Relaxed surfaces of Ca3I2C16 (R-3m)

Miller indices refer to the conventional cell with roughly a = 5.0 Å, c = 41.6 Å. A slab's termination, or an adsorbate's site, needn't be the most stable one. Unless it was free, the lattice is the bulk crystal's, which may come from another functional.

A (0001) slab (16 C, 3 Ca and 2 I atoms), relaxed in r2SCAN+rVV10:
21
Lattice="4.9774 0 0 -2.4887 4.3105 0 0 0 26.4731" pbc="T T F"
I 0 0 7.459
Ca 0 2.874 8.852
C 2.489 0.009 11.043
C 1.252 2.151 11.043
C 3.725 2.151 11.043
C 0 0 11.104
C 0 1.426 11.06
C 2.489 1.437 11.051
C -1.254 3.598 11.06
C 1.254 3.598 11.06
Ca 0 2.874 13.237
C 0 0 15.422
C 2.489 0.011 15.413
C 0 1.428 15.43
C 2.489 1.437 15.369
C 1.254 2.15 15.413
C 3.724 2.15 15.413
C -1.252 3.597 15.43
C 1.252 3.597 15.43
Ca 0 2.874 17.621
I 2.489 1.437 19.014
